Relaxed structures: Fd-3m Si(100) on P4/nmm Ba2OTe(001)

9 cells of Si(100) on 5 of Ba2OTe(001), with [01-1] along [120]; the film is strained by −2.1% and −2.1% in the plane and +1.9% along its normal. The learned potential PET-MAD placed the film on the substrate, for up to three pairs of terminations. DFT then relaxed up to 6 Å on each side of the interface, with the rest of the substrate held and the rest of the film rigid, and the same atoms of each slab alone.

The interface (Ba40H18O20Si153Te20), relaxed in r2SCAN+rVV10:
251
Lattice="5.0417 10.0835 0 -10.0835 5.0417 0 0 0 56" pbc="T T F"
Ba -5.038 2.524 6.81
Ba 0.003 2.524 6.81
Ba -5.038 7.565 6.81
Ba 0.003 7.565 6.81
Ba -5.038 12.607 6.81
Te -7.561 5.045 7.131
Te -2.519 5.045 7.131
Te 2.523 5.045 7.131
Te -2.519 10.087 7.131
Te 2.523 10.087 7.131
O -5.037 2.526 9.19
O 0.005 2.526 9.19
O -5.037 7.567 9.19
O 0.005 7.567 9.19
O -5.037 12.609 9.19
Ba -2.528 2.521 10.091
Ba -5.048 5.042 10.096
Ba -0.006 5.042 10.096
Ba -7.57 7.563 10.091
Ba -2.528 7.563 10.091
Ba 2.514 7.563 10.091
Ba -5.048 10.083 10.096
Ba -0.006 10.083 10.096
Ba 5.036 10.083 10.096
Ba -2.528 12.605 10.091
O -7.563 5.042 10.972
O -2.521 5.042 10.972
O 2.521 5.042 10.972
O -2.521 10.084 10.972
O 2.521 10.084 10.972
Te -5.042 2.521 13.057
Te 0 2.521 13.057
Te -5.042 7.563 13.057
Te 0 7.563 13.057
Te -5.042 12.604 13.057
Ba -7.563 5.042 13.411
Ba -2.521 5.042 13.411
Ba 2.521 5.042 13.411
Ba -2.521 10.084 13.411
Ba 2.521 10.084 13.411
Ba -5.042 2.521 16.725
Ba 0 2.521 16.725
Ba -5.042 7.563 16.725
Ba 0 7.563 16.725
Ba -5.042 12.604 16.725
Te -7.563 5.042 17.079
Te -2.521 5.042 17.079
Te 2.521 5.042 17.079
Te -2.521 10.084 17.079
Te 2.521 10.084 17.079
O -5.042 2.521 19.164
O 0 2.521 19.164
O -5.042 7.563 19.164
O 0 7.563 19.164
O -5.042 12.604 19.164
Ba -2.497 2.491 20.021
Ba 0.011 5.026 20.021
Ba 0.013 10.036 20.045
Ba -5.024 10.063 20.044
Ba -5.048 5.035 20.092
Ba -7.593 7.523 20.053
Ba -2.495 7.511 20.066
Ba 2.513 7.534 20.055
Ba 5.032 10.086 20.063
Ba -2.519 12.588 20.076
O -2.551 4.988 20.884
O -7.496 10.017 20.912
O 2.517 10.057 20.923
O -7.573 4.98 21.043
O -2.511 10.079 20.989
Te 0.069 2.454 22.77
Te 0.015 7.501 22.762
Te -5.213 2.626 23.159
Te -4.993 12.419 23.205
Te -5.043 7.487 23.269
Ba -2.365 4.837 23.369
Ba 2.423 5.044 23.361
Ba -2.461 9.894 23.416
Ba 2.563 10.006 23.424
Ba -7.66 5.068 23.491
Si -3.621 6.901 25.546
Si 3.689 7.509 25.605
Si -0.057 0.81 25.797
Si -4.88 3.216 25.76
Si -2.624 2.199 25.887
Si -0.198 5.177 25.873
Si 0.393 9.043 25.863
Si 1.742 4.139 26.53
Si -1.548 10 26.591
Si -4.908 5.406 26.848
Si -3.376 8.678 27.048
Si -6.576 10.613 27.002
Si -4.985 13.865 26.969
Si -8.469 6.952 27.052
Si 0.082 7.119 27.119
Si -1.476 12.225 27.108
Si -1.56 3.772 27.194
Si 1.665 10.525 27.21
Si -6.636 6.193 28.331
Si -3.3 4.665 28.445
Si -4.987 9.643 28.432
Si 3.436 9.631 28.449
Si -3.3 13.021 28.389
Si 1.812 6.364 28.488
Si -1.646 7.885 28.494
Si 0.058 2.883 28.585
Si 0.079 11.361 28.654
Si -7.49 4.587 29.823
Si -5.833 7.919 29.79
Si -4.114 11.323 29.82
Si -0.788 1.186 29.9
Si -4.094 2.999 29.903
Si 0.939 4.639 29.856
Si -2.478 6.265 29.91
Si 2.625 7.996 29.902
Si -0.795 9.599 29.883
Si -2.448 2.079 31.248
Si -5.809 3.759 31.248
Si -9.17 5.44 31.248
Si -0.767 5.44 31.248
Si -4.128 7.12 31.248
Si -7.49 8.801 31.248
Si 0.913 8.801 31.248
Si -2.448 10.481 31.248
Si -5.809 12.162 31.248
Si -1.608 3.759 32.632
Si -4.969 5.44 32.632
Si -8.33 7.12 32.632
Si 0.073 7.12 32.632
Si -3.288 8.801 32.632
Si -6.649 10.481 32.632
Si 1.754 10.481 32.632
Si -1.608 12.162 32.632
Si -4.969 13.843 32.632
Si 0.073 2.919 34.016
Si -3.288 4.599 34.016
Si -6.649 6.28 34.016
Si 1.754 6.28 34.016
Si -1.608 7.96 34.016
Si -4.969 9.641 34.016
Si 3.434 9.641 34.016
Si 0.073 11.322 34.016
Si -3.288 13.002 34.016
Si -0.767 1.238 35.4
Si -4.128 2.919 35.4
Si -7.49 4.599 35.4
Si 0.913 4.599 35.4
Si -2.448 6.28 35.4
Si -5.809 7.96 35.4
Si 2.594 7.96 35.4
Si -0.767 9.641 35.4
Si -4.128 11.322 35.4
Si -2.448 2.079 36.784
Si -5.809 3.759 36.784
Si -9.17 5.44 36.784
Si -0.767 5.44 36.784
Si -4.128 7.12 36.784
Si -7.49 8.801 36.784
Si 0.913 8.801 36.784
Si -2.448 10.481 36.784
Si -5.809 12.162 36.784
Si -1.608 3.759 38.168
Si -4.969 5.44 38.168
Si -8.33 7.12 38.168
Si 0.073 7.12 38.168
Si -3.288 8.801 38.168
Si -6.649 10.481 38.168
Si 1.754 10.481 38.168
Si -1.608 12.162 38.168
Si -4.969 13.843 38.168
Si 0.073 2.919 39.551
Si -3.288 4.599 39.551
Si -6.649 6.28 39.551
Si 1.754 6.28 39.551
Si -1.608 7.96 39.551
Si -4.969 9.641 39.551
Si 3.434 9.641 39.551
Si 0.073 11.322 39.551
Si -3.288 13.002 39.551
Si -0.767 1.238 40.935
Si -4.128 2.919 40.935
Si -7.49 4.599 40.935
Si 0.913 4.599 40.935
Si -2.448 6.28 40.935
Si -5.809 7.96 40.935
Si 2.594 7.96 40.935
Si -0.767 9.641 40.935
Si -4.128 11.322 40.935
Si -2.448 2.079 42.319
Si -5.809 3.759 42.319
Si -9.17 5.44 42.319
Si -0.767 5.44 42.319
Si -4.128 7.12 42.319
Si -7.49 8.801 42.319
Si 0.913 8.801 42.319
Si -2.448 10.481 42.319
Si -5.809 12.162 42.319
Si -1.603 3.758 43.7
Si -4.964 5.439 43.7
Si -8.325 7.12 43.7
Si 0.078 7.119 43.7
Si -3.284 8.8 43.7
Si -6.645 10.481 43.7
Si 1.758 10.481 43.7
Si -1.603 12.161 43.7
Si -4.964 13.842 43.7
Si 0.065 2.893 45.081
Si -3.296 4.574 45.081
Si -6.657 6.254 45.081
Si 1.746 6.254 45.081
Si -1.615 7.935 45.081
Si -4.976 9.616 45.081
Si 3.426 9.616 45.081
Si 0.065 11.296 45.081
Si -3.296 12.977 45.081
Si -0.781 1.213 46.461
Si -4.142 2.893 46.461
Si -7.503 4.574 46.461
Si 0.9 4.574 46.461
Si -2.462 6.255 46.461
Si -5.823 7.935 46.461
Si 2.58 7.935 46.461
Si -0.781 9.616 46.461
Si -4.142 11.296 46.461
Si -2.311 2.352 47.778
Si -5.672 4.033 47.778
Si -9.034 5.713 47.778
Si -0.631 5.713 47.778
Si -3.992 7.394 47.778
Si -7.353 9.074 47.778
Si 1.05 9.074 47.778
Si -2.311 10.755 47.778
Si -5.672 12.435 47.778
H -1.657 3.67 47.974
H -5.018 5.35 47.974
H -8.379 7.031 47.974
H 0.024 7.031 47.974
H -3.337 8.711 47.974
H -6.698 10.392 47.974
H 1.705 10.392 47.974
H -1.657 12.072 47.974
H -5.018 13.753 47.974
H -2.535 1.877 49.166
H -5.896 3.558 49.166
H -9.257 5.238 49.166
H -0.854 5.238 49.166
H -4.216 6.919 49.166
H -7.577 8.599 49.166
H 0.826 8.599 49.166
H -2.535 10.28 49.166
H -5.896 11.96 49.166

The strained slab of Fd-3m Si(100) alone (H18Si153), relaxed in r2SCAN+rVV10:
171
Lattice="5.0417 10.0835 0 -10.0835 5.0417 0 0 0 38.4" pbc="T T F"
Si 3.375 7.518 7.346
Si -4.998 3.364 7.412
Si -3.364 6.636 7.398
Si -2.302 1.98 7.663
Si -0.631 5.305 7.658
Si 0.772 8.819 7.793
Si -0.241 0.877 8.134
Si 1.49 4.314 8.127
Si -1.39 9.897 8.068
Si -4.868 5.349 8.748
Si -3.216 8.582 8.786
Si -6.724 10.626 8.781
Si -1.426 12.15 8.784
Si -5.168 13.735 8.777
Si -8.463 7.14 8.904
Si -1.565 3.694 9.094
Si 0.049 7.033 9.101
Si 1.769 10.471 9.1
Si -4.971 9.595 10.112
Si -3.292 12.946 10.112
Si -6.618 6.211 10.154
Si -3.309 4.567 10.339
Si 1.78 6.256 10.408
Si -1.652 7.878 10.412
Si 3.431 9.555 10.408
Si 0.074 11.325 10.413
Si 0.059 2.877 10.504
Si -7.506 4.546 11.596
Si -5.818 7.921 11.596
Si -4.143 11.273 11.589
Si -0.779 9.595 11.726
Si -0.781 1.152 11.774
Si -4.129 2.919 11.754
Si 0.933 4.585 11.775
Si -2.485 6.205 11.759
Si 2.604 7.905 11.783
Si -2.455 2.033 13.094
Si -5.816 3.714 13.094
Si -9.177 5.394 13.094
Si -0.774 5.394 13.094
Si -4.135 7.075 13.094
Si -7.497 8.755 13.094
Si 0.906 8.755 13.094
Si -2.455 10.436 13.094
Si -5.816 12.117 13.094
Si -1.614 3.714 14.478
Si -4.976 5.394 14.478
Si -8.337 7.075 14.478
Si 0.066 7.075 14.478
Si -3.295 8.755 14.478
Si -6.656 10.436 14.478
Si 1.747 10.436 14.478
Si -1.614 12.117 14.478
Si -4.976 13.797 14.478
Si 0.066 2.873 15.862
Si -3.295 4.554 15.862
Si -6.656 6.235 15.862
Si 1.747 6.235 15.862
Si -1.614 7.915 15.862
Si -4.976 9.596 15.862
Si 3.427 9.596 15.862
Si 0.066 11.276 15.862
Si -3.295 12.957 15.862
Si -0.774 1.193 17.245
Si -4.135 2.873 17.245
Si -7.497 4.554 17.245
Si 0.906 4.554 17.245
Si -2.455 6.235 17.245
Si -5.816 7.915 17.245
Si 2.587 7.915 17.245
Si -0.774 9.596 17.245
Si -4.135 11.276 17.245
Si -2.455 2.033 18.629
Si -5.816 3.714 18.629
Si -9.177 5.394 18.629
Si -0.774 5.394 18.629
Si -4.135 7.075 18.629
Si -7.497 8.755 18.629
Si 0.906 8.755 18.629
Si -2.455 10.436 18.629
Si -5.816 12.117 18.629
Si -1.614 3.714 20.013
Si -4.976 5.394 20.013
Si -8.337 7.075 20.013
Si 0.066 7.075 20.013
Si -3.295 8.755 20.013
Si -6.656 10.436 20.013
Si 1.747 10.436 20.013
Si -1.614 12.117 20.013
Si -4.976 13.797 20.013
Si 0.066 2.873 21.397
Si -3.295 4.554 21.397
Si -6.656 6.235 21.397
Si 1.747 6.235 21.397
Si -1.614 7.915 21.397
Si -4.976 9.596 21.397
Si 3.427 9.596 21.397
Si 0.066 11.276 21.397
Si -3.295 12.957 21.397
Si -0.774 1.193 22.781
Si -4.135 2.873 22.781
Si -7.497 4.554 22.781
Si 0.906 4.554 22.781
Si -2.455 6.235 22.781
Si -5.816 7.915 22.781
Si 2.587 7.915 22.781
Si -0.774 9.596 22.781
Si -4.135 11.276 22.781
Si -2.455 2.033 24.165
Si -5.816 3.714 24.165
Si -9.177 5.394 24.165
Si -0.774 5.394 24.165
Si -4.135 7.075 24.165
Si -7.497 8.755 24.165
Si 0.906 8.755 24.165
Si -2.455 10.436 24.165
Si -5.816 12.117 24.165
Si -1.61 3.713 25.546
Si -4.971 5.394 25.546
Si -8.332 7.074 25.546
Si 0.071 7.074 25.546
Si -3.29 8.755 25.546
Si -6.652 10.435 25.546
Si 1.751 10.435 25.546
Si -1.61 12.116 25.546
Si -4.971 13.796 25.546
Si 0.059 2.848 26.927
Si -3.303 4.528 26.927
Si -6.664 6.209 26.927
Si 1.739 6.209 26.927
Si -1.622 7.889 26.927
Si -4.983 9.57 26.927
Si 3.42 9.57 26.927
Si 0.058 11.251 26.927
Si -3.303 12.931 26.927
Si -0.788 1.167 28.307
Si -4.149 2.848 28.307
Si -7.51 4.529 28.307
Si 0.893 4.529 28.307
Si -2.468 6.209 28.307
Si -5.83 7.89 28.307
Si 2.573 7.89 28.307
Si -0.788 9.57 28.307
Si -4.149 11.251 28.307
Si -2.318 2.307 29.623
Si -5.679 3.987 29.623
Si -9.04 5.668 29.623
Si -0.637 5.668 29.623
Si -3.999 7.348 29.623
Si -7.36 9.029 29.623
Si 1.043 9.029 29.623
Si -2.318 10.71 29.623
Si -5.679 12.39 29.623
H -1.663 3.624 29.819
H -5.024 5.305 29.819
H -8.386 6.985 29.819
H 0.017 6.985 29.819
H -3.344 8.666 29.819
H -6.705 10.347 29.819
H 1.698 10.347 29.819
H -1.663 12.027 29.819
H -5.024 13.708 29.819
H -2.542 1.831 31.012
H -5.903 3.512 31.012
H -9.264 5.193 31.012
H -0.861 5.193 31.012
H -4.222 6.873 31.012
H -7.584 8.554 31.012
H 0.819 8.554 31.012
H -2.542 10.234 31.012
H -5.903 11.915 31.012
